Relaxed structures: Pm-3m TmMg(100) on P-6m2 WC(10-10)

5 cells of TmMg(100) on 8 of WC(10-10), with [02-1] along [1-213]; the film is strained by −1.7% and −4.1% in the plane and +4.0% along its normal. The learned potential PET-MAD placed the film on the substrate, for up to three pairs of terminations. DFT then relaxed up to 6 Å on each side of the interface, with the rest of the substrate held and the rest of the film rigid, and the same atoms of each slab alone.

The interface (40 C, 20 Mg, 20 Tm and 40 W atoms), relaxed in r2SCAN+rVV10:
120
Lattice="5.6658 5.8098 0 -5.6658 5.8098 0 0 0 40.32" pbc="T T F"
W -0.002 2.905 6.654
W 2.83 2.905 6.654
W -2.835 5.809 6.654
W -0.002 5.809 6.654
W 2.83 5.809 6.654
W 5.663 5.809 6.654
W -0.002 8.714 6.654
W 2.83 8.714 6.654
C 1.413 1.452 7.38
C -1.42 4.357 7.38
C 1.413 4.357 7.38
C 4.246 4.357 7.38
C -1.42 7.262 7.38
C 1.413 7.262 7.38
C 4.246 7.262 7.38
C 1.413 10.167 7.38
W -0.001 1.452 9.085
W -2.834 4.357 9.085
W -0.002 4.357 9.085
W 2.831 4.357 9.085
W -2.834 7.262 9.085
W -0.001 7.262 9.085
W 2.831 7.262 9.085
W -0.001 10.167 9.085
C -1.421 2.905 9.941
C 1.411 2.905 9.941
C -4.254 5.81 9.941
C -1.421 5.81 9.941
C 1.411 5.81 9.941
C 4.244 5.81 9.941
C -1.422 8.715 9.941
C 1.411 8.715 9.941
W 0 0 11.615
W -2.833 2.905 11.615
W 0 2.905 11.615
W 2.833 2.905 11.615
W -2.833 5.81 11.615
W 0 5.81 11.615
W 2.833 5.81 11.615
W 0 8.715 11.615
C -1.416 1.453 12.454
C 1.416 1.452 12.454
C -4.249 4.357 12.454
C -1.416 4.357 12.454
C 1.416 4.357 12.454
C 4.249 4.357 12.454
C -1.416 7.262 12.454
C 1.416 7.262 12.454
W 0.003 1.45 14.126
W -2.836 4.359 14.125
W 0.004 4.361 14.128
W 2.835 4.358 14.14
W -2.833 7.267 14.132
W -0.002 7.262 14.137
W 2.83 7.258 14.129
W -0.001 10.163 14.133
C -1.414 2.906 14.94
C 1.43 2.906 14.975
C -4.254 5.81 14.965
C -1.419 5.806 14.962
C 1.418 5.811 15.001
C 4.253 5.814 14.967
C -1.418 8.715 14.974
C 1.405 8.712 14.975
W 0.011 0.027 16.65
W -0.005 2.939 16.598
W -2.848 5.775 16.634
W 2.847 8.686 16.598
W 2.829 2.911 16.684
W -0.036 5.813 16.656
W 2.857 5.818 16.67
W 0.004 8.706 16.679
C 4.25 4.373 17.315
C -1.411 7.246 17.349
C -1.361 1.461 17.434
C -1.478 4.356 17.447
C 1.368 4.347 17.497
C -4.194 7.26 17.505
C 1.468 7.28 17.532
C 1.363 10.161 17.461
Tm 0.207 2.292 19.322
Tm -3.268 3.374 19.325
Tm 1.279 5.778 19.399
Tm -2.232 6.835 19.409
Tm -0.897 10.444 19.467
Mg 2.441 3.424 21.555
Mg -0.999 4.573 21.569
Mg -4.38 5.747 21.609
Mg 3.574 6.922 21.573
Mg 0.119 8.066 21.561
Tm 0.164 2.28 23.619
Tm -3.258 3.401 23.618
Tm 1.288 5.748 23.608
Tm -2.105 6.916 23.647
Tm -0.994 10.391 23.651
Mg 2.419 3.424 25.471
Mg -0.98 4.586 25.471
Mg -4.38 5.748 25.471
Mg 3.552 6.91 25.471
Mg 0.153 8.072 25.471
Tm 0.153 2.262 27.414
Tm -3.247 3.424 27.414
Tm 1.286 5.748 27.414
Tm -2.113 6.91 27.414
Tm -0.98 10.396 27.414
Mg 2.422 3.423 29.427
Mg -0.978 4.585 29.427
Mg -4.377 5.747 29.427
Mg 3.555 6.909 29.427
Mg 0.156 8.071 29.427
Tm 0.154 2.261 31.464
Tm -3.246 3.423 31.464
Tm 1.287 5.747 31.464
Tm -2.113 6.909 31.464
Tm -0.979 10.395 31.464
Mg 2.421 3.422 33.534
Mg -0.978 4.584 33.534
Mg -4.378 5.746 33.534
Mg 3.554 6.908 33.534
Mg 0.155 8.07 33.534

The strained slab of Pm-3m TmMg(100) alone (20 Mg and 20 Tm atoms), relaxed in r2SCAN+rVV10:
40
Lattice="5.6658 5.8098 0 -5.6658 5.8098 0 0 0 28" pbc="T T F"
Tm 0.214 2.295 7.284
Tm -3.185 3.457 7.284
Tm 1.347 5.781 7.284
Tm -2.052 6.943 7.284
Tm -0.919 10.429 7.284
Mg 2.48 3.457 9.13
Mg -0.919 4.619 9.13
Mg -4.319 5.781 9.13
Mg 3.613 6.943 9.13
Mg 0.214 8.105 9.13
Tm 0.214 2.296 11.011
Tm -3.185 3.458 11.011
Tm 1.347 5.782 11.011
Tm -2.052 6.943 11.011
Tm -0.919 10.429 11.011
Mg 2.48 3.458 12.964
Mg -0.919 4.62 12.964
Mg -4.319 5.781 12.964
Mg 3.613 6.943 12.964
Mg 0.214 8.105 12.964
Tm 0.214 2.296 14.907
Tm -3.185 3.458 14.907
Tm 1.347 5.781 14.907
Tm -2.052 6.943 14.907
Tm -0.919 10.429 14.907
Mg 2.483 3.457 16.919
Mg -0.917 4.619 16.919
Mg -4.316 5.78 16.919
Mg 3.616 6.942 16.919
Mg 0.217 8.104 16.919
Tm 0.215 2.295 18.956
Tm -3.185 3.457 18.956
Tm 1.348 5.781 18.956
Tm -2.052 6.943 18.956
Tm -0.918 10.429 18.956
Mg 2.482 3.456 21.027
Mg -0.917 4.618 21.027
Mg -4.317 5.78 21.027
Mg 3.615 6.942 21.027
Mg 0.216 8.104 21.027
